Relaxed surfaces of CsSe4S5 (P-1)

Miller indices refer to the conventional cell with roughly a = 5.9 Å, b = 4.2 Å, c = 23.8 Å, alpha = 101.3°, beta = 100.4°, gamma = 92.8°. A slab's termination, or an adsorbate's site, needn't be the most stable one. Unless it was free, the lattice is the bulk crystal's, which may come from another functional.

A (10-4) slab (6 Cs, 30 S and 24 Se atoms), relaxed in PBEsol with the first 22 atoms held:
60
Lattice="4.047 0 0 1.928 29.7712 0 0 0 29.6552" pbc="T T F"
Cs 4.511 11.212 12.503
Cs 4.486 7.008 12.671
S 2.285 2.489 12.947
Se 4.799 27.596 13.265
Se 5.172 22.765 13.833
S 1.072 3.857 13.911
S 3.49 29.227 14.038
S 2.777 1.098 14.422
Se 1.317 17.887 14.467
Se 3.696 24.471 14.58
S 2.405 9.179 14.655
S 2.203 5.191 15
Se 2.839 19.67 15.075
S 1.83 13.271 15.234
Se 5.218 26.254 15.188
S 3.046 14.914 15.617
S 3.535 10.513 15.745
Se 5.41 21.376 15.822
Se 1.736 16.544 16.391
S 2.323 11.88 16.709
Cs 4.169 7.361 16.984
Cs 4.144 3.158 17.152
Cs 4.644 10.869 8.332
S 2.732 6.201 8.503
Se 3.24 1.567 8.786
S 1.473 7.602 9.346
Se 5.471 26.393 9.437
S 1.902 3.177 9.515
S 3.106 4.81 10.004
Se 1.697 21.679 9.968
Se 4.005 28.128 10.027
S 2.542 12.707 10.113
S 2.542 9.023 10.393
S 2.106 17.073 10.437
Se 3.187 23.448 10.603
Se 3.562 0.181 10.661
S 3.693 14.218 10.932
S 3.325 18.649 10.972
Se 1.742 25.11 11.474
Se 2.049 20.274 11.842
S 2.495 15.598 11.871
Se 4.486 23.867 17.813
S 4.041 28.542 17.784
Se 4.794 19.03 18.182
S 0.915 0.151 18.723
S 3.21 25.491 18.683
Se 1.046 14.189 18.994
Se 3.348 20.692 19.052
S 4.43 27.068 19.218
S 2.066 5.346 19.262
S 2.066 1.663 19.543
Se 2.531 16.012 19.628
S 1.501 9.559 19.651
Se 4.838 22.461 19.687
S 2.705 11.192 20.141
Se 5.111 17.747 20.219
S 3.134 6.768 20.309
Se 1.367 12.803 20.869
S 1.876 8.169 21.152
Cs 4.011 3.5 21.323

A (1-24) slab (12 Cs, 60 S and 48 Se atoms), relaxed in PBEsol with the first 78 atoms held:
120
Lattice="12.2857 0 0 -3.1147 23.0268 0 0 0 32.0497" pbc="T T F"
S -0.034 5.257 12.486
Se 6.792 19.803 12.511
Se 1.46 21.575 12.453
S 9.163 6.91 12.648
S 7.08 6.834 12.746
Se 4.432 20.08 12.696
Cs 0.416 10.274 12.906
S 0.63 15.026 12.902
Se 7.89 0.22 12.974
Se 5.503 0.543 13.35
S 9.649 8.763 13.422
Cs 9.863 13.516 13.418
Se 5.847 3.71 13.628
S 3.199 16.956 13.579
S 1.116 16.879 13.676
Se 3.487 3.987 13.813
S -1.973 18.533 13.839
Se 8.819 2.215 13.871
S 3.791 10.618 13.915
S 0.899 13.553 14.317
S 6.663 5.638 14.394
Se 1.203 20.184 14.419
Se 8.157 21.956 14.362
S 3.574 7.292 14.556
Se -1.157 20.461 14.605
S 1.491 7.215 14.654
Cs 7.112 10.655 14.815
S 7.327 15.408 14.811
Se 2.301 0.601 14.882
Se -0.085 0.924 15.259
S 4.06 9.145 15.331
Cs 4.274 13.897 15.327
Se 0.258 4.091 15.537
S 9.896 17.337 15.487
S 7.813 17.26 15.585
Se 10.184 4.368 15.722
S 4.724 18.914 15.747
Se 3.23 2.596 15.78
S 10.488 10.999 15.824
S 7.595 13.934 16.226
S 1.074 6.019 16.303
Se 7.9 20.565 16.328
Se 2.568 22.337 16.27
S 10.27 7.673 16.465
Se 5.54 20.842 16.513
S 8.188 7.597 16.563
Cs 1.524 11.037 16.723
S 1.738 15.789 16.719
Se 8.998 0.982 16.791
Se 6.611 1.306 17.167
S 10.756 9.526 17.239
Cs -1.315 14.278 17.235
Se 6.954 4.472 17.445
S 4.307 17.718 17.395
S 2.224 17.642 17.493
Se 4.595 4.749 17.63
Se 9.927 2.978 17.688
S 4.899 11.38 17.732
S -0.865 19.295 17.655
S 2.006 14.316 18.134
S 7.771 6.4 18.211
Se 2.311 20.947 18.236
Se -3.021 22.718 18.179
S 4.682 8.054 18.373
Se -0.049 21.224 18.422
S 2.599 7.978 18.471
Cs 8.22 11.418 18.632
S 8.435 16.17 18.628
Se 3.409 1.363 18.699
Se 1.022 1.687 19.076
S 5.167 9.907 19.148
Cs 5.382 14.659 19.144
S -1.282 18.099 19.304
Se 1.365 4.854 19.354
S 8.921 18.023 19.402
Se 11.292 5.13 19.539
Se 4.338 3.359 19.597
S 5.832 19.677 19.564
S 7.097 6.525 8.107
S 7.919 9.811 8.263
Cs -1.115 9.259 8.77
S 5.192 6.382 8.908
S 8.078 8.007 9.187
Se 4.645 3.046 9.541
Se 2.346 2.968 9.894
S 1.579 6.848 9.995
S 2.058 10.195 9.994
S 5.29 4.975 10.419
Cs 5.544 9.804 10.575
Se 7.302 21.125 10.64
S 2.504 8.439 10.928
S -0.25 6.631 10.964
Se -1.992 22.771 11.398
Se 11.002 0.206 11.46
Se 11.419 3.367 11.606
Se 9.101 3.559 11.911
S 3.727 18.092 11.946
Se 2.15 1.749 11.961
S 9.266 10.245 12.042
S 8.818 14.688 20.007
Se 6.763 0.158 20.088
S 2.071 6.842 20.104
Se 8.982 21.374 20.139
Se 6.665 21.566 20.444
Se 10.197 1.701 20.59
Se 7.79 2.162 20.652
S 3.294 16.494 21.122
S 6.048 18.303 21.085
Se 10.781 3.808 21.41
Cs 0.254 15.129 21.475
S 0.508 19.958 21.631
S 3.74 14.739 22.055
S 4.219 18.086 22.055
Se 3.452 21.966 22.155
Se 1.153 21.887 22.509
S -2.28 16.926 22.863
S 0.606 18.551 23.142
Cs 6.913 15.675 23.28
S 10.165 15.123 23.787
S -1.299 18.408 23.943

A (001) slab (2 Cs, 10 S and 8 Se atoms), relaxed in PBEsol with the first 10 atoms held:
20
Lattice="4.047 0 0 -0.3419 5.9082 0 0 0 36.1607" pbc="T T F"
S 1.001 2.323 13.167
Se 2.73 5.133 14.673
Se 2.311 2.799 14.908
Se 1.208 5.834 16.421
Se 3.263 2.884 17.959
Se 3.026 0.471 18.202
Se 0.693 3.43 19.739
Se 3.979 0.556 21.253
Se 3.218 4.13 21.488
S 1.241 1.032 22.994
S 1.317 5.29 8.144
Cs 3.583 2.316 8.394
S 0.191 5.309 9.861
S 1.397 5.442 11.547
S 2.226 1.552 11.669
S 0.017 1.803 24.491
S 0.504 3.821 24.614
S 1.709 3.955 26.299
Cs 2.707 1.039 27.767
S 0.584 3.973 28.016

A (01-2) slab (6 Cs, 30 S and 24 Se atoms), relaxed in PBEsol with the first 22 atoms held:
60
Lattice="5.9181 0 0 1.493 22.8113 0 0 0 29.6028" pbc="T T F"
Se 4.517 3.823 12.283
S 1.84 7.229 12.577
Se 1.423 2.456 13.414
S 4.916 5.735 13.357
S 1.93 9.051 13.549
Cs 1.828 13.799 13.824
Cs 4.882 10.732 14.121
S 4.78 15.48 14.397
Se 5.287 22.075 14.531
S 1.794 18.796 14.588
S 4.87 17.301 15.368
Se 1.977 4.55 15.701
Se 2.193 20.708 15.662
Se 4.252 1.24 15.769
S 4.672 13.935 15.756
S 5.531 7.623 15.988
S 6.863 17.481 15.957
Se 0.731 1.053 16.176
S 1.804 11.169 16.189
Se 4.499 20.554 16.243
Se 4.283 4.396 16.282
S 1.606 7.803 16.577
S 0.703 10.236 9.031
Cs 1.505 13.825 9.336
Cs 3.676 8.618 9.659
S 4.545 15.378 10.067
S 1.971 18.35 10.619
S 6.436 11.032 10.898
Se 5.626 21.27 10.875
S 4.417 13.606 11.105
S 4.868 17.029 11.285
Se 4.262 0.562 11.846
Se 2.202 4.024 11.764
S 6.897 16.983 11.81
Se 2.384 20.24 11.775
Se 1.175 0.579 12.03
S 5.764 7.059 11.999
S 2.184 10.601 12.088
Se 4.676 19.892 12.546
Se 1.109 3.06 17.377
S 4.651 6.352 17.366
S 1.764 9.607 17.53
Cs 1.806 14.66 18.148
Cs 4.752 11.227 18.313
Se 4.815 22.728 18.491
S 4.745 16.059 18.843
S 1.563 19.342 18.776
Se 3.738 2.02 19.424
Se 2.317 5.402 19.666
S 5.517 8.191 19.717
S 4.804 14.252 19.778
Se 1.741 21.3 19.82
Se 6.017 1.759 20.174
S 5.059 17.579 20.212
S 1.181 17.919 20.224
Se 4.024 21.432 20.334
Se 6.052 5.481 20.542
S 3.894 8.211 20.921
S 3.406 6.293 21.423
Se 6.013 3.417 21.786

A (01-2) slab (6 Cs, 30 S and 24 Se atoms), relaxed in PBEsol with the first 22 atoms held:
60
Lattice="5.9181 0 0 1.493 22.8113 0 0 0 29.6028" pbc="T T F"
Se 4.517 3.823 12.283
S 1.84 7.229 12.577
Se 1.423 2.456 13.414
S 4.916 5.735 13.357
S 1.93 9.051 13.549
Cs 1.828 13.799 13.824
Cs 4.882 10.732 14.121
S 4.78 15.48 14.397
Se 5.287 22.075 14.531
S 1.794 18.796 14.588
S 4.87 17.301 15.368
Se 1.977 4.55 15.701
Se 2.193 20.708 15.662
Se 4.252 1.24 15.769
S 4.672 13.935 15.756
S 5.531 7.623 15.988
S 6.863 17.481 15.957
Se 0.731 1.053 16.176
S 1.804 11.169 16.189
Se 4.499 20.554 16.243
Se 4.283 4.396 16.282
S 1.606 7.803 16.577
S 0.692 10.221 9.036
Cs 1.495 13.836 9.348
Cs 3.663 8.597 9.658
S 4.534 15.391 10.083
S 1.953 18.379 10.635
S 6.433 11.029 10.898
Se 5.623 21.28 10.893
S 4.412 13.616 11.118
S 4.855 17.041 11.302
Se 2.2 4.024 11.767
S 6.888 17.002 11.817
Se 2.365 20.271 11.799
Se 4.24 0.57 11.872
Se 1.185 0.581 12.024
S 5.763 7.061 12.001
S 2.182 10.599 12.087
Se 4.663 19.906 12.562
Se 1.109 3.058 17.374
S 4.64 6.355 17.36
S 1.764 9.607 17.53
Cs 1.817 14.665 18.13
Cs 4.754 11.21 18.314
Se 4.819 22.723 18.49
S 1.6 19.303 18.774
S 4.756 16.059 18.907
Se 3.749 2.002 19.445
Se 2.416 5.387 19.698
S 5.544 8.193 19.743
S 4.821 14.229 19.791
Se 1.762 21.255 19.831
Se 0.125 1.738 20.154
S 1.272 17.863 20.216
S 5.151 17.535 20.303
Se 4.043 21.412 20.333
Se 6.136 5.461 20.545
S 3.983 8.18 21.019
S 3.5 6.244 21.47
Se 6.067 3.392 21.772

A (010) slab (6 Cs, 30 S and 24 Se atoms), relaxed in PBEsol with the first 24 atoms held:
60
Lattice="5.9181 0 0 1.9606 23.0943 0 0 0 29.1591" pbc="T T F"
S 2.272 9.327 12.328
Se 6.447 22.405 12.446
Se 2.925 22.088 12.763
S 5.139 12.072 12.88
S 2.164 7.407 13.068
Se 2.211 2.44 13.529
S 2.261 17.036 13.468
S 5.337 15.364 13.682
Se 4.517 2.094 14.021
Cs 5.116 8.786 14.188
S 1.413 15.329 14.297
Se 1.423 0.42 14.608
Se 5.754 20.132 14.551
S 5.764 5.223 14.862
Cs 2.062 11.766 14.971
Se 2.661 18.458 15.138
S 1.84 5.187 15.477
Se 4.967 18.112 15.63
S 4.916 3.516 15.691
S 5.014 13.145 16.091
S 2.038 8.48 16.279
Se 6.213 21.558 16.396
Se 2.691 21.241 16.713
S 4.905 11.225 16.831
S 5.634 14.575 8.272
Se 3.852 1.888 9.124
S 5.309 12.753 9.142
Se 2.803 22.948 9.1
S 5.706 16.095 9.637
S 2.713 17.823 9.554
Cs 5.252 9.676 10.303
S 1.776 16.19 10.378
Se 5.642 2.514 10.504
Se 2.334 0.66 10.583
S 6.086 5.97 10.697
Se 6.322 20.748 10.756
Cs 2.324 12.845 10.865
Se 3.106 19.273 11.196
S 2.104 6.092 11.459
S 5.141 4.386 11.629
Se 5.412 18.822 11.773
S 5.262 13.996 12.13
S 1.915 6.555 17.029
Se 1.765 1.73 17.386
S 2.036 16.166 17.53
S 5.073 14.46 17.7
Se 4.071 1.279 17.963
Cs 4.853 7.707 18.294
Se 2.816 22.899 18.403
S 7.009 14.582 18.462
Se 4.843 19.892 18.576
Se 1.535 18.038 18.655
S 5.401 4.362 18.781
Cs 1.925 10.876 18.856
S 1.471 4.457 19.522
S 4.464 2.729 19.605
S 1.868 7.799 20.017
Se 3.325 18.664 20.035
Se 6.335 20.699 20.059
S 1.543 5.977 20.887

A (100) slab (8 Cs, 40 S and 32 Se atoms), relaxed in PBEsol with the first 28 atoms held:
80
Lattice="8.094 0 0 0.5605 22.9735 0 0 0 27.9943" pbc="T T F"
Se 1.768 3.484 12.24
Se 5.815 3.484 12.24
S 2.851 16.46 12.245
S 6.898 16.46 12.245
S 1.721 14.775 12.604
S 5.768 14.775 12.604
S 2.435 8.451 12.956
S 6.482 8.451 12.956
Se 3.245 1.834 13.104
Se 7.292 1.834 13.104
Cs 3.802 11.87 13.057
Cs 7.849 11.87 13.057
Se 0.711 21.825 13.75
Se 4.758 21.825 13.75
S 1.22 7.124 13.997
S 5.267 7.124 13.997
S 2.02 20.201 14.538
S 6.067 20.201 14.538
Se 2.529 5.501 14.786
Se 6.576 5.501 14.786
Se 3.482 2.518 15.431
Se 7.529 2.518 15.431
Cs 3.485 15.456 15.479
Cs 7.532 15.456 15.479
S 0.805 18.875 15.58
S 4.852 18.875 15.58
S 1.519 12.55 15.931
S 5.566 12.55 15.931
S 6.745 17.287 8.415
S 5.168 5.619 8.511
Se 6.994 21.774 8.595
Se 7.048 4.577 9.022
S 3.766 18.851 9.084
Se 3.456 4.436 9.159
S 2.004 17.92 9.454
S 5.211 17.273 9.611
Se 0.825 21.546 9.725
Cs 3.643 14.101 9.786
Cs 7.716 14.145 9.759
Se 4.175 22.56 10.096
Se 1.493 0.654 10.282
S 1.776 11.544 10.27
S 5.828 11.564 10.277
S 0.686 9.814 10.471
S 4.728 9.836 10.474
S 1.921 8.238 10.933
S 5.955 8.255 10.937
Se 7.327 5.124 11.281
Se 3.252 5.178 11.442
S 1.726 18.038 11.528
S 5.735 18.014 11.674
Se 3.935 20.881 11.709
Se 7.715 21.101 11.828
Se 0.964 0.928 16.318
Se 5.019 0.916 16.313
S 4.441 10.867 16.279
S 0.962 10.638 16.429
S 5.482 9.204 16.847
Se 2.854 6.001 17.097
Se 6.911 5.995 17.102
Se 3.992 22.439 17.353
Se 8.035 22.448 17.369
S 1.292 19.04 17.611
S 5.344 19.062 17.609
Se 1.415 4.373 18.046
Se 5.441 4.377 18.043
S 1.871 9.925 18.126
S 2.532 17.47 18.08
S 6.565 17.481 18.086
S 1.445 15.733 18.272
S 5.455 15.762 18.273
Cs 7.591 13.175 18.634
Cs 3.583 13.12 18.722
S 5.522 9.393 18.971
Se 3.08 2.926 19.225
Se 7.104 2.941 19.235
Se 2.82 0.647 19.361
Se 6.86 0.662 19.373
S 7.273 8.662 19.707
S 0.639 10.123 19.825

A (100) slab (12 Cs, 60 S and 48 Se atoms), relaxed in PBEsol with the first 28 atoms held:
120
Lattice="8.094 0 0 0.5605 22.9735 0 0 0 33.8015" pbc="T T F"
Se 3.482 2.518 15.431
Se 7.529 2.518 15.431
Cs 3.485 15.456 15.479
Cs 7.532 15.456 15.479
S 0.805 18.875 15.58
S 4.852 18.875 15.58
S 1.519 12.55 15.931
S 5.566 12.55 15.931
Se 0.911 0.868 16.295
Se 4.958 0.868 16.295
S 0.389 10.866 16.291
S 4.436 10.866 16.291
S 1.601 9.258 16.755
S 5.648 9.258 16.755
Se 2.948 6.162 17.036
Se 6.995 6.162 17.036
Se 3.997 22.252 17.306
Se 8.044 22.252 17.306
S 1.297 19.155 17.588
S 5.344 19.155 17.588
Se 1.426 4.572 18.047
Se 5.473 4.572 18.047
S 2.51 17.548 18.052
S 6.557 17.548 18.052
S 1.379 15.863 18.411
S 5.426 15.863 18.411
S 2.093 9.539 18.763
S 6.14 9.539 18.763
S 6.364 17.072 8.208
S 5.579 5.613 8.403
Se 6.738 22.036 8.702
Se 7.437 4.569 8.981
Se 3.843 4.475 9.064
S 3.548 18.929 9.074
S 4.891 17.233 9.468
S 1.773 18.03 9.48
Cs 7.593 14.01 9.653
Se 0.611 21.688 9.733
Cs 3.53 14.024 9.816
Se 3.993 22.721 10.233
S 1.667 11.448 10.272
S 5.692 11.476 10.318
Se 1.263 0.766 10.384
S 0.552 9.733 10.417
S 4.599 9.743 10.448
S 1.791 8.145 10.843
S 5.855 8.174 10.894
Se 7.659 5.164 11.235
Se 3.602 5.227 11.341
S 5.589 17.966 11.475
S 1.594 18.066 11.562
Se 3.855 20.979 11.789
Se 7.603 21.153 11.877
S 6.778 16.424 12.003
Se 2.151 3.504 12.102
Se 6.169 3.508 12.181
S 2.687 16.431 12.215
S 1.525 14.757 12.499
S 5.693 14.762 12.553
S 2.355 8.394 12.844
S 6.429 8.431 12.889
Se 3.581 1.855 13.11
Se 7.669 1.896 13.084
Cs 3.673 11.702 13.128
Cs 7.751 11.738 13.106
Se 0.763 21.834 13.704
Se 4.704 21.898 13.857
S 1.182 7.088 13.962
S 5.244 7.129 13.999
S 1.996 20.073 14.424
S 6.017 20.199 14.495
Se 2.527 5.499 14.779
Se 6.551 5.5 14.785
Se 2.887 2.913 18.917
Se 6.945 2.928 18.924
Cs 7.565 12.949 18.906
Cs 3.523 12.972 18.889
Se 4.408 22.913 19.566
Se 8.456 22.914 19.565
S 0.895 8.228 19.841
S 4.93 8.215 19.815
S 1.693 21.333 20.397
S 5.728 21.319 20.395
Se 2.182 6.547 20.562
Se 6.216 6.542 20.555
Se 2.968 3.634 21.224
Se 6.994 3.634 21.235
Cs 3.275 16.674 21.214
Cs 7.263 16.732 21.241
S 0.507 20.009 21.5
S 4.535 20.016 21.508
S 5.489 13.592 21.79
S 1.304 13.71 21.865
S 4.257 11.983 22.115
Se 0.446 2.042 22.158
Se 4.492 2.038 22.158
S 0.821 11.759 22.272
S 5.206 10.251 22.666
Se 2.525 7.063 22.875
Se 6.559 7.052 22.873
Se 2.919 0.584 23.187
Se 6.985 0.573 23.178
S 1.076 20.203 23.497
S 5.095 20.25 23.508
Se 5.074 5.469 23.839
Se 1.062 5.476 23.852
S 2.343 18.63 23.902
S 6.329 18.664 23.944
S 1.656 11.071 24.013
S 1.262 16.886 24.017
S 5.217 16.945 24.09
Cs 3.419 14.266 24.509
Cs 7.392 14.395 24.541
S 5.256 10.37 24.784
Se 6.725 4.021 25.035
Se 2.698 4.031 25.062
Se 2.32 1.777 25.209
Se 6.362 1.77 25.196
S 7.046 9.705 25.493
S 0.337 11.232 25.652

A (1-24) slab (12 Cs, 60 S and 48 Se atoms), relaxed in PBEsol with the first 66 atoms held:
120
Lattice="12.2857 0 0 -3.1147 23.0268 0 0 0 31.1574" pbc="T T F"
Se 2.301 0.601 12.528
Cs 7.112 10.655 12.46
S 7.327 15.408 12.456
Se -0.085 0.924 12.904
S 4.06 9.145 12.976
Cs 4.274 13.897 12.972
S 9.896 17.337 13.132
Se 0.258 4.091 13.182
S 7.813 17.26 13.23
Se 3.23 2.596 13.425
Se 10.184 4.368 13.367
S 4.724 18.914 13.392
S 10.488 10.999 13.469
S 1.074 6.019 13.948
S 7.595 13.934 13.871
Se 2.568 22.337 13.915
Se 7.9 20.565 13.973
S 10.27 7.673 14.11
S 8.188 7.597 14.208
Se 5.54 20.842 14.158
Se 8.998 0.982 14.436
Cs 1.524 11.037 14.369
S 1.738 15.789 14.364
Se 6.611 1.306 14.813
S 10.756 9.526 14.885
Cs -1.315 14.278 14.88
S 4.307 17.718 15.041
Se 6.954 4.472 15.091
S 2.224 17.642 15.139
Se 9.927 2.978 15.333
Se 4.595 4.749 15.276
S -0.865 19.295 15.301
S 4.899 11.38 15.378
S 2.006 14.316 15.78
Se -3.021 22.718 15.824
S 7.771 6.4 15.857
Se 2.311 20.947 15.882
S 4.682 8.054 16.019
S 2.599 7.978 16.117
Se -0.049 21.224 16.067
Se 3.409 1.363 16.345
Cs 8.22 11.418 16.277
S 8.435 16.17 16.273
Se 1.022 1.687 16.721
S 5.167 9.907 16.793
Cs 5.382 14.659 16.789
S -1.282 18.099 16.949
Se 1.365 4.854 16.999
S 8.921 18.023 17.047
Se 4.338 3.359 17.242
Se 11.292 5.13 17.184
S 5.832 19.677 17.209
S -0.69 11.762 17.286
Se 6.791 0.073 17.732
S 8.703 14.697 17.688
S 2.182 6.782 17.765
Se 9.008 21.328 17.79
S -0.907 8.436 17.927
S 9.295 8.359 18.025
Se 6.648 21.605 17.975
Cs 2.631 11.799 18.185
S 2.846 16.551 18.181
Se 10.106 1.745 18.253
Se 7.719 2.068 18.63
S -0.421 10.288 18.701
Cs -0.207 15.041 18.697
Se 7.99 20.72 8.613
Se 8.761 22.738 9.322
S 8.376 7.406 9.599
S 9.228 10.66 9.735
S 3.978 18.117 9.652
S 0.893 14.93 10.407
Se 4.696 20.073 10.382
S 6.508 7.24 10.477
Cs 0.326 10.156 10.501
Se 7.15 19.596 10.493
Se 1.897 21.264 10.501
S 9.412 8.857 10.665
Se 5.689 3.905 10.924
Cs 9.859 13.788 10.872
S 1.268 16.815 11.145
Se 5.07 0.394 11.242
S 3.364 16.968 11.254
Se 3.416 3.988 11.476
S -1.848 18.445 11.478
S 3.655 10.683 11.691
S 6.599 5.704 11.87
S 0.743 13.534 11.907
Se 8.313 21.884 11.926
S 3.513 7.348 12.089
Se -1.09 20.416 12.196
S 1.452 7.207 12.282
Se 1.281 19.995 12.425
Se 5.625 5.701 18.733
S 5.454 18.489 18.876
Se 7.995 5.28 18.961
S 3.393 18.348 19.069
Se 10.879 3.812 19.231
S 6.163 12.162 19.25
S 0.307 19.992 19.287
S 3.251 15.013 19.466
S 8.754 7.251 19.679
Se 3.489 21.708 19.681
Se 4.951 2.275 19.915
S 3.542 8.728 19.903
S 5.637 8.881 20.012
Se 1.216 21.79 20.233
Cs 9.332 11.908 20.285
S 9.78 16.839 20.492
Se 5.009 4.432 20.656
Se -0.244 6.1 20.664
Cs 6.58 15.54 20.656
S 0.398 18.456 20.681
Se 2.21 5.623 20.776
S 6.012 10.766 20.751
S 9.964 15.036 21.422
S 2.927 7.579 21.506
S -1.47 18.29 21.559
Se 10.43 2.958 21.836
Se 11.201 4.976 22.544

A (10-3) slab (6 Cs, 30 S and 24 Se atoms), relaxed in PBEsol with the first 36 atoms held:
60
Lattice="4.047 0 0 1.5861 26.3053 0 0 0 33.702" pbc="T T F"
Se 2.839 20.952 12.432
Se 5.41 22.76 12.878
S 2.285 3.659 13.262
S 1.83 14.673 13.678
S 2.405 10.542 13.806
S 3.046 16.357 13.777
S 1.072 5.171 13.978
Se 1.736 18.096 14.261
Se 4.457 25.423 14.37
S 3.535 12.042 14.652
S 2.203 6.671 14.825
S 1.562 0.856 14.854
S 2.777 2.54 14.952
S 2.323 13.554 15.369
Se 4.831 20.758 15.752
Se 3.354 22.567 16.198
Cs 4.169 9.148 16.41
Se 4.876 24.427 16.494
Se 0.975 16.06 17.208
Cs 4.144 5.034 17.292
Se 2.497 17.921 17.504
Se 5.068 19.729 17.95
S 1.943 0.629 18.333
S 1.489 11.643 18.75
S 2.704 13.327 18.848
S 2.063 7.511 18.877
S 0.73 2.14 19.05
Se 1.395 15.065 19.332
Se 4.115 22.392 19.441
S 3.193 9.011 19.724
S 1.861 3.64 19.896
S 2.806 24.13 19.925
S 4.021 25.814 20.024
S 1.981 10.523 20.44
Se 4.489 17.728 20.824
Se 3.012 19.536 21.27
S 2.642 6.829 8.292
S 1.407 8.338 8.914
Se 3.141 2.213 9.236
S 1.815 3.915 9.749
S 3.003 5.613 9.964
S 2.47 9.732 9.983
Se 5.131 23.706 10.666
Se 3.683 25.527 11.018
Se 3.574 1.13 11.286
Cs 4.368 11.985 11.346
Se 1.351 19.082 12.141
Cs 4.467 7.958 12.186
Cs 3.846 6.225 21.516
Se 4.501 21.405 21.561
Cs 3.945 2.197 22.356
Se 4.738 13.052 22.416
Se 2.168 14.96 22.684
Se 4.768 16.782 23.036
S 1.795 4.451 23.719
S 1.262 8.57 23.738
S 2.451 10.267 23.953
Se 1.125 11.969 24.466
S 2.859 5.845 24.788
S 1.623 7.353 25.41

A (1-12) slab (8 Cs, 40 S and 32 Se atoms), relaxed in PBEsol with the first 29 atoms held:
80
Lattice="6.9739 0 0 -1.7319 23.1719 0 0 0 29.6869" pbc="T T F"
Se 3.215 1.779 12.53
Se 3.793 4.923 12.588
S 1.962 18.305 12.772
S -0.796 16.527 12.892
S 4.892 6.812 13.031
Cs 5.713 11.799 13.129
S 2.276 11.951 13.169
Se 1.593 5.351 13.397
S -0.016 18.361 13.436
S 2.061 8.659 13.966
Se 0.452 21.669 14.005
S -0.231 15.069 14.234
Cs 3.305 15.221 14.274
S 4.127 20.208 14.371
S 2.84 10.493 14.511
S 0.083 8.715 14.63
Se 5.225 22.097 14.815
Se 0.562 2.069 14.872
Se 4.119 0.598 15.334
Se 1.808 4.02 15.409
Se 5.365 2.549 15.871
Se 5.943 5.693 15.929
S 4.112 19.075 16.114
S 1.355 17.297 16.233
S 0.068 7.581 16.372
Cs 0.89 12.568 16.47
S 4.426 12.72 16.51
Se 3.743 6.121 16.738
S 2.134 19.131 16.777
Se 2.852 0.762 7.947
S 2.325 4.227 7.909
Se 0.226 3.688 8.231
Se 0.621 0.286 8.701
S -0.991 17.752 8.682
Se -1.182 21.11 8.884
Se 3.524 2.692 9.033
S 4.101 15.133 9.345
Cs 3.194 10.895 9.668
S -0.306 11.493 9.822
S 4.593 17.12 9.922
S 5.926 8.223 10.131
Se 6.38 4.712 10.178
Cs 0.477 14.886 10.175
S 0.211 9.745 10.75
S 3.675 14.049 11.003
S 2.051 19.37 11.005
Se 5.415 20.624 11.153
Se 5.346 1.323 11.432
Se 3.13 21.277 11.412
S 4.381 8.135 11.514
Se 6.714 3.172 11.989
Se 0.287 22.984 12.009
S 4.098 9.386 17.334
Se 2.456 22.523 17.439
S 1.89 15.887 17.628
Cs 5.419 16.084 17.636
S -0.727 21.014 17.619
S 4.877 11.226 17.846
S 2.077 9.45 17.892
Se 2.556 2.884 18.018
Se 0.234 22.993 18.119
Se 6.052 1.482 18.493
Se 4.24 5.393 18.966
S -0.193 19.65 19.072
Se 0.625 3.175 19.222
Se 0.973 6.428 19.392
S 1.815 8.461 19.687
S 0.698 14.131 19.682
Se 5.626 7.025 19.887
S 3.977 18.263 20.047
S 2.158 21.271 20.397
Cs 3.828 13.083 20.5
Se 6.734 0.415 20.624
S 5.337 19.73 20.562
S -0.046 11.025 20.679
S 4.501 16.511 20.953
Cs 1.01 17.183 21.22
S 0.236 13.017 21.327
Se 3.213 22.546 21.697
S 5.497 10.221 21.751

A (1-12) slab (8 Cs, 40 S and 32 Se atoms), relaxed in PBEsol with the first 29 atoms held:
80
Lattice="6.9739 0 0 -1.7319 23.1719 0 0 0 29.6869" pbc="T T F"
Se 3.215 1.779 12.53
Se 3.793 4.923 12.588
S 1.962 18.305 12.772
S -0.796 16.527 12.892
S 4.892 6.812 13.031
Cs 5.713 11.799 13.129
S 2.276 11.951 13.169
Se 1.593 5.351 13.397
S -0.016 18.361 13.436
S 2.061 8.659 13.966
Se 0.452 21.669 14.005
S -0.231 15.069 14.234
Cs 3.305 15.221 14.274
S 4.127 20.208 14.371
S 2.84 10.493 14.511
S 0.083 8.715 14.63
Se 5.225 22.097 14.815
Se 0.562 2.069 14.872
Se 4.119 0.598 15.334
Se 1.808 4.02 15.409
Se 5.365 2.549 15.871
Se 5.943 5.693 15.929
S 4.112 19.075 16.114
S 1.355 17.297 16.233
S 0.068 7.581 16.372
Cs 0.89 12.568 16.47
S 4.426 12.72 16.51
Se 3.743 6.121 16.738
S 2.134 19.131 16.777
Se 2.853 0.762 7.945
S 2.324 4.225 7.912
Se 0.225 3.686 8.233
Se 0.623 0.281 8.696
S -0.928 17.782 8.677
Se -1.167 21.103 8.878
Se 3.523 2.69 9.036
S 4.106 15.206 9.337
Cs 3.199 10.918 9.684
S -0.301 11.494 9.829
S 4.663 17.171 9.936
S 5.929 8.224 10.131
Se 6.378 4.708 10.181
Cs 0.48 14.882 10.18
S 0.216 9.743 10.753
S 3.714 14.098 10.988
S 2.049 19.364 11.001
Se 5.421 20.618 11.146
Se 5.349 1.32 11.439
Se 3.135 21.268 11.403
S 4.384 8.135 11.512
Se 6.716 3.17 11.994
Se 0.291 22.983 12.008
S 4.087 9.382 17.329
Se 2.467 22.503 17.428
S 1.885 15.886 17.628
Cs 5.419 16.085 17.649
S -0.725 20.997 17.614
S 4.886 11.217 17.833
S 2.073 9.456 17.905
Se 2.543 2.896 18.008
Se 0.251 22.959 18.129
Se 6.056 1.471 18.516
Se 4.239 5.386 18.964
S -0.218 19.614 19.062
Se 0.621 3.169 19.233
Se 0.975 6.426 19.389
S 1.819 8.453 19.696
S 0.694 14.143 19.687
Se 5.625 7.018 19.888
S 3.946 18.249 20.041
S 2.175 21.174 20.377
Cs 3.827 13.073 20.488
S 5.312 19.718 20.547
Se 6.726 0.335 20.61
S -0.059 11.048 20.711
S 4.469 16.507 20.963
S 0.236 13.045 21.345
Cs 0.985 17.192 21.263
Se 3.176 22.501 21.671
S 5.505 10.243 21.807
